Relaxed surfaces of Ge2AsPd8 (R-3c)

Miller indices refer to the conventional cell with roughly a = 7.4 Å, c = 42.0 Å. A slab's termination, or an adsorbate's site, needn't be the most stable one. Unless it was free, the lattice is the bulk crystal's, which may come from another functional.

A (11-20) slab with C added as an adsorbate (8 As, 1 C, 16 Ge and 64 Pd atoms), relaxed in RPBE with the first 46 atoms held:
89
Lattice="12.911 0 0 4.3037 14.4493 0 0 0 21.5392" pbc="T T F"
Pd 8.41 2.513 5.97
Pd 13.108 4.711 5.97
Pd 10.922 1.062 6.23
Pd 10.596 6.163 6.23
Ge 10.759 3.612 6.341
Pd 6.45 0.317 6.389
Pd 2.157 6.907 6.389
Pd 2.158 0.827 6.844
Pd 6.449 6.398 6.844
Ge 2.203 3.35 6.856
Ge 6.405 3.875 6.856
Pd 2.97 9.62 6.936
Pd 9.941 12.054 6.936
Pd 5.831 9.489 7.059
Pd 7.08 12.185 7.059
As 8.71 0.35 7.325
As 12.809 6.874 7.325
Pd 4.551 2.264 7.487
Pd 4.056 4.96 7.487
As 4.276 7.567 7.506
Pd 13.037 9.465 7.474
Pd 12.785 12.209 7.474
As 8.636 14.107 7.506
Ge 12.855 0.004 7.578
Ge 8.663 7.221 7.578
Pd 12.835 2.562 7.705
Pd 8.683 4.663 7.705
Pd 8.544 9.702 7.838
Pd 4.367 11.972 7.838
Pd 7.241 2.086 8.546
Pd 14.277 5.139 8.546
Pd 10.887 7.942 8.47
Pd 14.935 13.732 8.47
Pd 10.159 2.287 8.66
Pd 11.359 4.938 8.66
Ge 10.941 10.651 8.668
Ge 14.881 11.023 8.668
Pd 14.71 8.053 9.093
Ge 6.456 10.837 9.106
Pd 11.112 13.621 9.093
Pd 6.671 7.839 9.257
Pd 6.24 13.835 9.257
Pd 2.186 2.436 9.408
Pd 6.421 4.788 9.408
Pd 4.338 9.661 9.631
Pd 8.573 12.013 9.631
Pd 4.519 0.627 9.787
Pd 4.098 6.627 9.787
Pd 12.507 0.94 10.014
Ge 4.305 3.61 9.95
Pd 9.151 6.271 10.009
Ge 12.889 3.629 10.089
Ge 8.655 3.548 10.207
Pd 12.308 9.501 10.379
Pd 13.527 12.159 10.386
Pd 9.365 9.332 10.475
Pd 16.475 12.408 10.489
Pd 8.753 0.722 10.554
Pd 12.711 6.386 10.664
Pd 6.327 2.471 11.212
Pd 2.214 4.773 11.207
Pd 14.984 9.803 11.328
Pd 10.837 11.899 11.322
Ge 14.964 7.241 11.448
Ge 6.524 -0.001 11.45
As 2.089 0.381 11.521
Pd 10.698 2.533 11.546
Pd 6.678 9.525 11.508
As 6.463 6.884 11.554
Pd 6.196 12.249 11.645
As 10.865 7.683 11.706
As 14.969 14.111 11.68
Pd 3.512 2.318 11.994
Pd 4.929 4.963 11.99
Pd 7.812 4.808 12.112
Pd 4.287 8.059 12.201
Ge 4.352 10.584 12.169
Ge 8.534 11.14 12.179
Pd 8.596 13.663 12.192
Pd 13.385 2.815 12.405
Pd 10.641 5.217 12.403
Pd 8.59 7.537 12.618
C 11.699 3.677 12.741
Ge 12.927 10.857 12.708
Pd 4.289 14.316 12.652
Pd 13.072 8.304 12.816
Pd 12.753 13.399 12.796
Pd 15.285 11.975 13.046
Pd 10.55 9.79 13.077

A (11-20) slab with O added as an adsorbate (8 As, 16 Ge, 1 O and 64 Pd atoms), relaxed in RPBE with the first 46 atoms held:
89
Lattice="12.911 0 0 4.3037 14.4493 0 0 0 21.5392" pbc="T T F"
Pd 8.41 2.513 5.97
Pd 13.108 4.711 5.97
Pd 10.922 1.062 6.23
Pd 10.596 6.163 6.23
Ge 10.759 3.612 6.341
Pd 6.45 0.317 6.389
Pd 2.157 6.907 6.389
Pd 2.158 0.827 6.844
Pd 6.449 6.398 6.844
Ge 2.203 3.35 6.856
Ge 6.405 3.875 6.856
Pd 2.97 9.62 6.936
Pd 9.941 12.054 6.936
Pd 5.831 9.489 7.059
Pd 7.08 12.185 7.059
As 8.71 0.35 7.325
As 12.809 6.874 7.325
Pd 4.551 2.264 7.487
Pd 4.056 4.96 7.487
As 4.276 7.567 7.506
Pd 13.037 9.465 7.474
Pd 12.785 12.209 7.474
As 8.636 14.107 7.506
Ge 12.855 0.004 7.578
Ge 8.663 7.221 7.578
Pd 12.835 2.562 7.705
Pd 8.683 4.663 7.705
Pd 8.544 9.702 7.838
Pd 4.367 11.972 7.838
Pd 7.241 2.086 8.546
Pd 14.277 5.139 8.546
Pd 10.887 7.942 8.47
Pd 14.935 13.732 8.47
Pd 10.159 2.287 8.66
Pd 11.359 4.938 8.66
Ge 10.941 10.651 8.668
Ge 14.881 11.023 8.668
Pd 14.71 8.053 9.093
Ge 6.456 10.837 9.106
Pd 11.112 13.621 9.093
Pd 6.671 7.839 9.257
Pd 6.24 13.835 9.257
Pd 2.186 2.436 9.408
Pd 6.421 4.788 9.408
Pd 4.338 9.661 9.631
Pd 8.573 12.013 9.631
Pd 4.533 0.617 9.781
Pd 4.084 6.609 9.784
Pd 12.572 0.835 9.937
Ge 4.292 3.632 9.929
Pd 8.952 6.386 9.952
Ge 8.776 3.487 10.332
Ge 12.743 3.78 10.357
Pd 12.316 9.477 10.36
Pd 13.507 12.136 10.403
Pd 12.766 6.491 10.549
Pd 9.364 9.307 10.475
Pd 16.443 12.321 10.483
Pd 8.731 0.763 10.567
Pd 6.383 2.485 11.197
Pd 2.203 4.762 11.205
Pd 14.961 9.83 11.422
Pd 10.861 11.889 11.382
Ge 6.554 0.007 11.481
As 2.171 0.366 11.512
Pd 10.906 2.269 11.542
As 6.449 6.88 11.529
Ge 14.978 7.25 11.457
Pd 6.23 12.183 11.535
As 15.032 14.145 11.54
Pd 10.62 4.971 11.577
Pd 6.695 9.478 11.574
As 10.781 7.508 11.653
Pd 3.688 2.29 11.982
Pd 4.906 4.965 11.986
Pd 0.833 2.4 12.107
Pd 7.762 4.818 12.112
Pd 4.284 8.07 12.181
Ge 4.376 10.586 12.217
Ge 8.546 11.11 12.177
Pd 8.624 13.629 12.169
Pd 4.361 14.136 12.591
Pd 8.553 7.51 12.665
Ge 12.762 10.709 12.701
Pd 12.999 8.199 12.802
Pd 12.827 13.516 12.785
Pd 10.448 9.642 13.066
Pd 15.419 12.064 13.105
O 13.463 11.732 14.024

A (11-20) slab with O added as an adsorbate (8 As, 16 Ge, 1 O and 64 Pd atoms), relaxed in RPBE with the first 46 atoms held:
89
Lattice="12.911 0 0 4.3037 14.4493 0 0 0 21.5392" pbc="T T F"
Pd 8.41 2.513 5.97
Pd 13.108 4.711 5.97
Pd 10.922 1.062 6.23
Pd 10.596 6.163 6.23
Ge 10.759 3.612 6.341
Pd 6.45 0.317 6.389
Pd 2.157 6.907 6.389
Pd 2.158 0.827 6.844
Pd 6.449 6.398 6.844
Ge 2.203 3.35 6.856
Ge 6.405 3.875 6.856
Pd 2.97 9.62 6.936
Pd 9.941 12.054 6.936
Pd 5.831 9.489 7.059
Pd 7.08 12.185 7.059
As 8.71 0.35 7.325
As 12.809 6.874 7.325
Pd 4.551 2.264 7.487
Pd 4.056 4.96 7.487
As 4.276 7.567 7.506
Pd 13.037 9.465 7.474
Pd 12.785 12.209 7.474
As 8.636 14.107 7.506
Ge 12.855 0.004 7.578
Ge 8.663 7.221 7.578
Pd 12.835 2.562 7.705
Pd 8.683 4.663 7.705
Pd 8.544 9.702 7.838
Pd 4.367 11.972 7.838
Pd 7.241 2.086 8.546
Pd 14.277 5.139 8.546
Pd 10.887 7.942 8.47
Pd 14.935 13.732 8.47
Pd 10.159 2.287 8.66
Pd 11.359 4.938 8.66
Ge 10.941 10.651 8.668
Ge 14.881 11.023 8.668
Pd 14.71 8.053 9.093
Ge 6.456 10.837 9.106
Pd 11.112 13.621 9.093
Pd 6.671 7.839 9.257
Pd 6.24 13.835 9.257
Pd 2.186 2.436 9.408
Pd 6.421 4.788 9.408
Pd 4.338 9.661 9.631
Pd 8.573 12.013 9.631
Pd 4.513 0.617 9.772
Pd 4.074 6.596 9.776
Ge 4.279 3.633 9.95
Pd 8.94 6.357 9.948
Pd 12.537 0.725 10.022
Ge 8.776 3.547 10.291
Pd 12.374 9.547 10.357
Pd 13.534 12.199 10.406
Ge 12.738 3.91 10.451
Pd 9.418 9.272 10.499
Pd 16.417 12.28 10.502
Pd 8.731 0.76 10.557
Pd 12.78 6.552 10.558
Pd 6.367 2.503 11.185
Pd 2.196 4.762 11.227
Pd 10.821 11.875 11.306
Ge 6.475 0.035 11.437
Pd 10.863 2.38 11.435
Pd 15.069 9.863 11.421
Pd 6.266 12.102 11.392
As 6.53 6.848 11.533
Ge 15.012 7.274 11.463
As 2.089 0.287 11.557
As 15.007 14.168 11.62
Pd 10.629 5.105 11.698
Pd 6.76 9.416 11.657
As 10.895 7.623 11.761
Pd 3.653 2.233 11.969
Pd 4.925 4.974 11.985
Pd 0.782 2.312 12.073
Pd 7.793 4.781 12.145
Pd 4.34 8.022 12.193
Ge 8.572 11.084 12.184
Pd 8.584 13.608 12.18
Ge 4.48 10.543 12.333
Pd 8.652 7.466 12.688
Ge 12.814 10.874 12.688
Pd 4.369 13.839 12.717
Pd 13.095 8.343 12.809
Pd 12.646 13.467 12.761
Pd 10.532 9.751 13.115
Pd 14.985 12.074 13.156
O 4.133 11.689 13.702

A (11-20) slab (8 As, 16 Ge and 64 Pd atoms), relaxed in RPBE with the first 46 atoms held:
88
Lattice="12.911 0 0 4.3037 14.4493 0 0 0 21.5392" pbc="T T F"
Pd 8.41 2.513 5.97
Pd 13.108 4.711 5.97
Pd 10.922 1.062 6.23
Pd 10.596 6.163 6.23
Ge 10.759 3.612 6.341
Pd 6.45 0.317 6.389
Pd 2.157 6.907 6.389
Pd 2.158 0.827 6.844
Pd 6.449 6.398 6.844
Ge 2.203 3.35 6.856
Ge 6.405 3.875 6.856
Pd 2.97 9.62 6.936
Pd 9.941 12.054 6.936
Pd 5.831 9.489 7.059
Pd 7.08 12.185 7.059
As 8.71 0.35 7.325
As 12.809 6.874 7.325
Pd 4.551 2.264 7.487
Pd 4.056 4.96 7.487
As 4.276 7.567 7.506
Pd 13.037 9.465 7.474
Pd 12.785 12.209 7.474
As 8.636 14.107 7.506
Ge 12.855 0.004 7.578
Ge 8.663 7.221 7.578
Pd 12.835 2.562 7.705
Pd 8.683 4.663 7.705
Pd 8.544 9.702 7.838
Pd 4.367 11.972 7.838
Pd 7.241 2.086 8.546
Pd 14.277 5.139 8.546
Pd 10.887 7.942 8.47
Pd 14.935 13.732 8.47
Pd 10.159 2.287 8.66
Pd 11.359 4.938 8.66
Ge 10.941 10.651 8.668
Ge 14.881 11.023 8.668
Pd 14.71 8.053 9.093
Ge 6.456 10.837 9.106
Pd 11.112 13.621 9.093
Pd 6.671 7.839 9.257
Pd 6.24 13.835 9.257
Pd 2.186 2.436 9.408
Pd 6.421 4.788 9.408
Pd 4.338 9.661 9.631
Pd 8.573 12.013 9.631
Pd 4.521 0.611 9.782
Pd 4.087 6.614 9.784
Ge 4.302 3.616 9.936
Pd 8.955 6.393 9.947
Pd 12.559 0.823 9.954
Ge 8.784 3.472 10.348
Ge 12.736 3.797 10.369
Pd 12.316 9.522 10.379
Pd 13.521 12.169 10.383
Pd 9.401 9.308 10.489
Pd 16.442 12.371 10.487
Pd 8.742 0.725 10.566
Pd 12.78 6.512 10.567
Pd 6.4 2.482 11.202
Pd 2.214 4.748 11.206
Pd 14.994 9.791 11.324
Pd 10.839 11.888 11.327
Ge 6.516 0.003 11.454
As 2.125 0.339 11.537
Pd 10.88 2.273 11.536
As 6.487 6.888 11.537
Ge 15.008 7.229 11.457
Pd 6.704 9.495 11.549
Pd 10.633 5.006 11.584
Pd 6.213 12.197 11.566
As 10.869 7.582 11.73
As 14.975 14.12 11.716
Pd 3.681 2.26 11.975
Pd 4.931 4.966 11.977
Pd 0.819 2.393 12.104
Pd 7.786 4.833 12.114
Pd 4.311 8.055 12.2
Ge 4.357 10.577 12.181
Ge 8.562 11.1 12.182
Pd 8.609 13.623 12.199
Pd 8.603 7.547 12.65
Ge 12.913 10.84 12.695
Pd 4.315 14.133 12.669
Pd 13.088 8.296 12.807
Pd 12.748 13.393 12.798
Pd 15.256 11.947 13.049
Pd 10.571 9.743 13.07

A (0001) slab (4 As, 8 Ge and 32 Pd atoms), relaxed in RPBE with the first 17 atoms held:
44
Lattice="7.4542 0 0 -3.7271 6.4555 0 0 0 27.1809" pbc="T T F"
Pd -0.946 2.09 11.336
Pd 2.39 4.591 11.336
Pd -1.444 6.23 11.336
As 3.727 2.152 11.71
Ge 0 4.304 12.076
As 0 0 12.443
Pd 4.673 0.062 12.816
Pd 1.444 2.378 12.816
Pd 5.064 4.016 12.816
Pd -0.879 1.532 14.382
Pd 3.727 2.152 14.365
Pd 2.84 4.928 14.382
Pd -1.961 6.451 14.382
Pd 0 4.304 14.618
Ge 4.917 0.092 15.689
Ge 1.348 2.152 15.689
Ge 4.917 4.212 15.689
Pd 0 0 7.054
Pd 0.822 2.782 7.32
Pd -1.729 4.353 7.32
Pd 0.907 5.776 7.32
Pd 3.727 2.152 7.528
Ge 2.362 0.105 8.409
Ge 6.182 1.993 8.409
Ge 2.637 4.357 8.409
Pd 0 4.304 9.586
Pd 0 0 9.701
Pd 4.588 0.598 9.84
Pd 1.951 2.183 9.84
Pd 4.642 3.674 9.84
Pd 0 0 16.796
Pd -0.891 2.795 16.961
Pd 1.752 4.287 16.961
Pd -0.862 5.83 16.961
Pd 3.727 2.152 17.071
Pd 5.113 0.192 18.569
Pd 1.337 1.932 18.569
Pd 4.732 4.332 18.569
As 0 4.304 18.931
Ge 0 0 19.487
As 3.727 2.152 19.616
Pd -1.173 2.3 19.856
Pd 2.322 4.289 19.856
Pd -1.149 6.322 19.856

A (0001) slab (4 As, 8 Ge and 32 Pd atoms), relaxed in RPBE with the first 22 atoms held:
44
Lattice="7.4542 0 0 -3.7271 6.4555 0 0 0 27.1809" pbc="T T F"
Pd 0 0 5.804
Pd 0.822 2.782 6.07
Pd -1.729 4.353 6.07
Pd 0.907 5.776 6.07
Pd 3.727 2.152 6.278
Ge 2.362 0.105 7.159
Ge 6.182 1.993 7.159
Ge 2.637 4.357 7.159
Pd 0 4.304 8.336
Pd 0 0 8.451
Pd 4.588 0.598 8.59
Pd 1.951 2.183 8.59
Pd 4.642 3.674 8.59
Pd -0.946 2.09 10.086
Pd 2.39 4.591 10.086
Pd -1.444 6.23 10.086
As 3.727 2.152 10.46
Ge 0 4.304 10.826
As 0 0 11.193
Pd 4.673 0.062 11.566
Pd 1.444 2.378 11.566
Pd 5.064 4.016 11.566
Pd -0.872 1.541 13.089
Pd 2.829 4.93 13.089
Pd -1.957 6.44 13.089
Pd 3.727 2.152 13.205
Pd 0 4.304 13.331
Ge 4.976 0.124 14.465
Ge 1.346 2.084 14.465
Ge 4.858 4.248 14.465
Pd 0 0 15.528
Pd -0.908 2.807 15.671
Pd 1.75 4.266 15.671
Pd -0.842 5.838 15.671
Pd 3.727 2.152 15.895
Pd 5.124 0.165 17.313
Pd 1.308 1.936 17.313
Pd 4.749 4.355 17.313
As 0 4.304 17.656
Ge 0 0 18.251
As 3.727 2.152 18.401
Pd -1.192 2.299 18.586
Pd 2.332 4.273 18.586
Pd -1.14 6.339 18.586

A (0001) slab (4 As, 8 Ge and 32 Pd atoms), relaxed in RPBE with the first 22 atoms held:
44
Lattice="7.4542 0 0 -3.7271 6.4555 0 0 0 27.1809" pbc="T T F"
Pd -1.173 2.3 6.075
Pd 2.322 4.289 6.075
Pd -1.149 6.322 6.075
As 3.727 2.152 6.315
Ge 0 0 6.444
As 0 4.304 7
Pd 5.113 0.192 7.362
Pd 1.337 1.932 7.362
Pd 4.732 4.332 7.362
Pd 3.727 2.152 8.86
Pd -0.891 2.795 8.969
Pd 1.752 4.287 8.969
Pd -0.862 5.83 8.969
Pd 0 0 9.135
Ge 4.917 0.092 10.242
Ge 1.348 2.152 10.242
Ge 4.917 4.212 10.242
Pd 0 4.304 11.313
Pd -0.879 1.532 11.549
Pd 2.84 4.928 11.549
Pd -1.961 6.451 11.549
Pd 3.727 2.152 11.566
Pd 4.598 0.051 13.082
Pd 1.472 2.448 13.082
Pd 5.111 3.957 13.082
As 0 0 13.458
Ge 0 4.304 13.87
As 3.727 2.152 14.203
Pd -0.836 2.027 14.653
Pd 2.389 4.718 14.653
Pd -1.554 6.166 14.653
Pd 4.566 0.593 16.041
Pd 1.958 2.205 16.041
Pd 4.657 3.657 16.041
Pd 0 0 16.411
Pd 0 4.304 16.356
Ge 2.366 0.136 17.542
Ge 6.153 1.981 17.542
Ge 2.662 4.338 17.542
Pd 3.727 2.152 18.387
Pd 0.827 2.743 18.58
Pd -1.765 4.368 18.58
Pd 0.938 5.8 18.58
Pd 0 0 19.04

A (0001) slab with C added as an adsorbate (4 As, 1 C, 8 Ge and 32 Pd atoms), relaxed in RPBE with the first 22 atoms held:
45
Lattice="7.4542 0 0 -3.7271 6.4555 0 0 0 27.1809" pbc="T T F"
Pd -1.173 2.3 6.075
Pd 2.322 4.289 6.075
Pd -1.149 6.322 6.075
As 3.727 2.152 6.315
Ge 0 0 6.444
As 0 4.304 7
Pd 5.113 0.192 7.362
Pd 1.337 1.932 7.362
Pd 4.732 4.332 7.362
Pd 3.727 2.152 8.86
Pd -0.891 2.795 8.969
Pd 1.752 4.287 8.969
Pd -0.862 5.83 8.969
Pd 0 0 9.135
Ge 4.917 0.092 10.242
Ge 1.348 2.152 10.242
Ge 4.917 4.212 10.242
Pd 0 4.304 11.313
Pd -0.879 1.532 11.549
Pd 2.84 4.928 11.549
Pd -1.961 6.451 11.549
Pd 3.727 2.152 11.566
Pd 4.641 0.06 13.107
Pd 1.458 2.407 13.104
Pd 5.084 3.988 13.105
As -0.001 0.002 13.485
Ge 0.001 4.305 13.856
As 3.727 2.154 14.226
Pd -0.902 2.055 14.624
Pd 2.404 4.643 14.62
Pd -1.498 6.212 14.624
Pd 4.58 0.561 16.112
Pd 1.917 2.209 16.113
Pd 4.685 3.69 16.114
Pd 3.723 6.454 16.275
Pd 0.004 4.308 16.353
Ge 2.351 0.091 17.446
Ge 6.202 1.99 17.449
Ge 2.633 4.373 17.443
Pd 3.728 2.153 18.381
Pd 0.79 2.824 18.808
Pd -1.67 4.365 18.808
Pd 0.904 5.73 18.805
Pd 0.018 0.006 18.937
C 0.009 4.31 19.736

A (0001) slab with C added as an adsorbate (4 As, 1 C, 8 Ge and 32 Pd atoms), relaxed in RPBE with the first 22 atoms held:
45
Lattice="7.4542 0 0 -3.7271 6.4555 0 0 0 27.1809" pbc="T T F"
Pd -1.173 2.3 6.075
Pd 2.322 4.289 6.075
Pd -1.149 6.322 6.075
As 3.727 2.152 6.315
Ge 0 0 6.444
As 0 4.304 7
Pd 5.113 0.192 7.362
Pd 1.337 1.932 7.362
Pd 4.732 4.332 7.362
Pd 3.727 2.152 8.86
Pd -0.891 2.795 8.969
Pd 1.752 4.287 8.969
Pd -0.862 5.83 8.969
Pd 0 0 9.135
Ge 4.917 0.092 10.242
Ge 1.348 2.152 10.242
Ge 4.917 4.212 10.242
Pd 0 4.304 11.313
Pd -0.879 1.532 11.549
Pd 2.84 4.928 11.549
Pd -1.961 6.451 11.549
Pd 3.727 2.152 11.566
Pd 4.545 0.024 13.072
Pd 1.46 2.473 13.055
Pd 5.15 3.936 13.085
As 0.034 0.015 13.432
Ge 0.021 4.294 13.925
As 3.756 2.177 14.148
Pd -0.79 1.993 14.72
Pd 2.422 4.775 14.683
Pd -1.638 6.031 14.804
Pd 2.004 2.16 15.921
Pd 4.502 0.621 15.973
Pd 4.636 3.625 16.109
Pd 0.027 4.255 16.483
Pd 3.695 6.42 16.651
Ge 6.21 2.016 17.422
Ge 2.397 4.236 17.415
Ge 2.468 0.018 17.58
Pd 1.061 2.031 18.474
Pd 1.182 6.15 18.502
Pd 4 2.601 18.774
Pd -1.002 4.142 19.048
Pd 3.969 5.528 19.213
C 4.758 3.96 19.896

A (0001) slab with O added as an adsorbate (4 As, 8 Ge, 1 O and 32 Pd atoms), relaxed in RPBE with the first 22 atoms held:
45
Lattice="7.4542 0 0 -3.7271 6.4555 0 0 0 27.1809" pbc="T T F"
Pd -1.173 2.3 6.075
Pd 2.322 4.289 6.075
Pd -1.149 6.322 6.075
As 3.727 2.152 6.315
Ge 0 0 6.444
As 0 4.304 7
Pd 5.113 0.192 7.362
Pd 1.337 1.932 7.362
Pd 4.732 4.332 7.362
Pd 3.727 2.152 8.86
Pd -0.891 2.795 8.969
Pd 1.752 4.287 8.969
Pd -0.862 5.83 8.969
Pd 0 0 9.135
Ge 4.917 0.092 10.242
Ge 1.348 2.152 10.242
Ge 4.917 4.212 10.242
Pd 0 4.304 11.313
Pd -0.879 1.532 11.549
Pd 2.84 4.928 11.549
Pd -1.961 6.451 11.549
Pd 3.727 2.152 11.566
Pd 4.555 0.046 13.113
Pd 1.49 2.439 13.096
Pd 5.101 3.969 13.087
As 0.037 0.011 13.42
Ge 0.001 4.26 13.855
As 3.801 2.144 14.225
Pd -0.891 1.956 14.62
Pd 2.405 4.811 14.695
Pd -1.615 6.083 14.76
Pd 1.913 2.139 15.915
Pd 4.622 3.668 16.051
Pd 4.575 0.596 16.156
Pd -0.026 4.271 16.321
Pd 7.372 0.097 16.788
Ge 2.342 4.269 17.267
Ge -1.395 6.404 17.431
Ge 5.892 1.483 18.431
Pd 3.491 2.174 18.354
Pd 0.702 2.473 18.393
Pd -1.725 4.035 18.553
Pd 0.592 5.663 18.743
Pd 3.365 5.141 19.242
O 5.879 0.357 19.875

A (0001) slab with O added as an adsorbate (4 As, 8 Ge, 1 O and 32 Pd atoms), relaxed in RPBE with the first 22 atoms held:
45
Lattice="7.4542 0 0 -3.7271 6.4555 0 0 0 27.1809" pbc="T T F"
Pd 0 0 5.804
Pd 0.822 2.782 6.07
Pd -1.729 4.353 6.07
Pd 0.907 5.776 6.07
Pd 3.727 2.152 6.278
Ge 2.362 0.105 7.159
Ge 6.182 1.993 7.159
Ge 2.637 4.357 7.159
Pd 0 4.304 8.336
Pd 0 0 8.451
Pd 4.588 0.598 8.59
Pd 1.951 2.183 8.59
Pd 4.642 3.674 8.59
Pd -0.946 2.09 10.086
Pd 2.39 4.591 10.086
Pd -1.444 6.23 10.086
As 3.727 2.152 10.46
Ge 0 4.304 10.826
As 0 0 11.193
Pd 4.673 0.062 11.566
Pd 1.444 2.378 11.566
Pd 5.064 4.016 11.566
Pd 1.86 0.01 13.064
Pd 6.613 1.45 13.065
Pd 2.742 4.908 13.086
Pd 3.779 2.157 13.318
Pd -0.025 4.197 13.34
Ge 4.837 4.3 14.315
Ge 1.236 2.119 14.441
Ge 4.983 0.159 14.558
Pd -3.673 6.386 15.483
Pd -1.327 2.617 15.579
Pd -0.843 5.621 15.641
Pd 1.674 4.265 15.711
Pd 3.284 1.949 16.016
Pd 5.214 0.305 17.212
Pd 4.553 4.224 17.33
Pd 0.82 1.929 17.355
As -0.292 4.162 17.643
Pd -1.243 6.369 18.325
As 3.469 2.175 18.484
Pd 2.054 4.236 18.531
Ge 3.628 6.293 18.571
Pd 5.931 2.36 18.929
O 6.843 0.803 19.982

A (0001) slab with O added as an adsorbate (4 As, 8 Ge, 1 O and 32 Pd atoms), relaxed in RPBE with the first 22 atoms held:
45
Lattice="7.4542 0 0 -3.7271 6.4555 0 0 0 27.1809" pbc="T T F"
Pd 0 0 5.804
Pd 0.822 2.782 6.07
Pd -1.729 4.353 6.07
Pd 0.907 5.776 6.07
Pd 3.727 2.152 6.278
Ge 2.362 0.105 7.159
Ge 6.182 1.993 7.159
Ge 2.637 4.357 7.159
Pd 0 4.304 8.336
Pd 0 0 8.451
Pd 4.588 0.598 8.59
Pd 1.951 2.183 8.59
Pd 4.642 3.674 8.59
Pd -0.946 2.09 10.086
Pd 2.39 4.591 10.086
Pd -1.444 6.23 10.086
As 3.727 2.152 10.46
Ge 0 4.304 10.826
As 0 0 11.193
Pd 4.673 0.062 11.566
Pd 1.444 2.378 11.566
Pd 5.064 4.016 11.566
Pd -0.873 1.556 13.085
Pd 2.817 4.921 13.085
Pd -1.943 6.434 13.085
Pd 3.727 2.152 13.208
Pd 0 4.304 13.342
Ge 4.979 0.127 14.45
Ge 1.348 2.08 14.45
Ge 4.854 4.248 14.45
Pd 0 0 15.439
Pd -0.93 2.82 15.689
Pd 1.75 4.24 15.689
Pd -0.82 5.851 15.689
Pd 3.727 2.152 15.908
Pd 5.244 0.187 17.262
Pd 1.267 1.821 17.262
Pd 4.671 4.448 17.262
As 0 4.304 17.618
As 3.727 2.152 18.388
Ge 0 0 18.52
Pd -1.237 2.412 18.588
Pd 2.256 4.178 18.588
Pd -1.02 6.32 18.588
O 0 0 20.235

A (0001) slab (4 As, 8 Ge and 32 Pd atoms), relaxed in RPBE with the first 22 atoms held:
44
Lattice="7.4542 0 0 -3.7271 6.4555 0 0 0 27.1809" pbc="T T F"
Pd -1.173 2.3 6.075
Pd 2.322 4.289 6.075
Pd -1.149 6.322 6.075
As 3.727 2.152 6.315
Ge 0 0 6.444
As 0 4.304 7
Pd 5.113 0.192 7.362
Pd 1.337 1.932 7.362
Pd 4.732 4.332 7.362
Pd 3.727 2.152 8.86
Pd -0.891 2.795 8.969
Pd 1.752 4.287 8.969
Pd -0.862 5.83 8.969
Pd 0 0 9.135
Ge 4.917 0.092 10.242
Ge 1.348 2.152 10.242
Ge 4.917 4.212 10.242
Pd 0 4.304 11.313
Pd -0.879 1.532 11.549
Pd 2.84 4.928 11.549
Pd -1.961 6.451 11.549
Pd 3.727 2.152 11.566
Pd 5.13 3.979 13.037
Pd 4.543 0.025 13.085
Pd 1.47 2.421 13.085
As 0.076 0.012 13.471
Ge 0.03 4.275 13.886
As 3.807 2.204 14.194
Pd -0.935 2.007 14.558
Pd 2.467 4.69 14.618
Pd -1.636 5.94 14.883
Pd 2.009 2.097 15.933
Pd 4.473 0.542 15.972
Pd 4.69 3.604 16.19
Pd 7.28 0.077 16.448
Pd 0.118 4.156 16.377
Ge 2.411 4.215 17.407
Ge 2.267 0.021 17.606
Ge 5.861 1.748 17.758
Pd 0.743 2.065 18.397
Pd 3.561 2.258 18.504
Pd 0.937 5.953 18.521
Pd -1.369 4.098 18.679
Pd 3.809 5.607 18.949

A (0001) slab with O added as an adsorbate (4 As, 8 Ge, 1 O and 32 Pd atoms), relaxed in RPBE with the first 22 atoms held:
45
Lattice="7.4542 0 0 -3.7271 6.4555 0 0 0 27.1809" pbc="T T F"
Pd -1.173 2.3 6.075
Pd 2.322 4.289 6.075
Pd -1.149 6.322 6.075
As 3.727 2.152 6.315
Ge 0 0 6.444
As 0 4.304 7
Pd 5.113 0.192 7.362
Pd 1.337 1.932 7.362
Pd 4.732 4.332 7.362
Pd 3.727 2.152 8.86
Pd -0.891 2.795 8.969
Pd 1.752 4.287 8.969
Pd -0.862 5.83 8.969
Pd 0 0 9.135
Ge 4.917 0.092 10.242
Ge 1.348 2.152 10.242
Ge 4.917 4.212 10.242
Pd 0 4.304 11.313
Pd -0.879 1.532 11.549
Pd 2.84 4.928 11.549
Pd -1.961 6.451 11.549
Pd 3.727 2.152 11.566
Pd 5.152 3.96 13.044
Pd 4.579 0.051 13.105
Pd 1.451 2.407 13.083
As 0.013 0.058 13.448
Ge 0.053 4.296 13.876
As 3.789 2.233 14.192
Pd 2.506 4.675 14.586
Pd -0.892 2.06 14.684
Pd -1.618 6.035 14.751
Pd 1.989 2.135 15.939
Pd 4.48 0.601 15.992
Pd 4.675 3.702 16.237
Pd 0.136 4.258 16.4
Pd 7.338 0.023 16.491
Ge -1.459 6.08 17.384
Ge 6.073 1.896 17.533
Ge 2.386 4.088 17.528
Pd 0.918 1.957 18.485
Pd 1.225 6.037 18.524
Pd 3.846 2.342 18.626
Pd -1.094 3.942 18.844
Pd 3.985 5.296 18.924
O 2.748 0.489 18.979

A (0001) slab with O added as an adsorbate (4 As, 8 Ge, 1 O and 32 Pd atoms), relaxed in RPBE with the first 22 atoms held:
45
Lattice="7.4542 0 0 -3.7271 6.4555 0 0 0 27.1809" pbc="T T F"
Pd -1.173 2.3 6.075
Pd 2.322 4.289 6.075
Pd -1.149 6.322 6.075
As 3.727 2.152 6.315
Ge 0 0 6.444
As 0 4.304 7
Pd 5.113 0.192 7.362
Pd 1.337 1.932 7.362
Pd 4.732 4.332 7.362
Pd 3.727 2.152 8.86
Pd -0.891 2.795 8.969
Pd 1.752 4.287 8.969
Pd -0.862 5.83 8.969
Pd 0 0 9.135
Ge 4.917 0.092 10.242
Ge 1.348 2.152 10.242
Ge 4.917 4.212 10.242
Pd 0 4.304 11.313
Pd -0.879 1.532 11.549
Pd 2.84 4.928 11.549
Pd -1.961 6.451 11.549
Pd 3.727 2.152 11.566
Pd 1.286 2.449 13.079
Pd 0.889 6.389 13.061
Pd -2.205 4.071 13.172
As -3.689 6.434 13.459
As 3.708 2.186 14.021
Ge 0.085 4.324 14.196
Pd 2.638 4.445 14.483
Pd 2.245 0.25 14.599
Pd 6.208 1.782 14.64
Pd 0.872 6.168 16.067
Pd 1.052 2.601 16.158
Pd -1.387 4.321 16.157
Pd 3.804 6.158 16.268
Pd 3.888 2.565 16.406
Ge 6.274 1.632 17.264
Ge -0.621 5.838 18.062
Ge 2.328 3.262 18.363
Pd 4.599 4.443 18.487
Pd 2.079 5.675 18.51
Pd 1.083 0.811 18.575
Pd -0.188 3.457 18.678
Pd 4.372 1.482 18.884
O 2.433 2.135 19.792
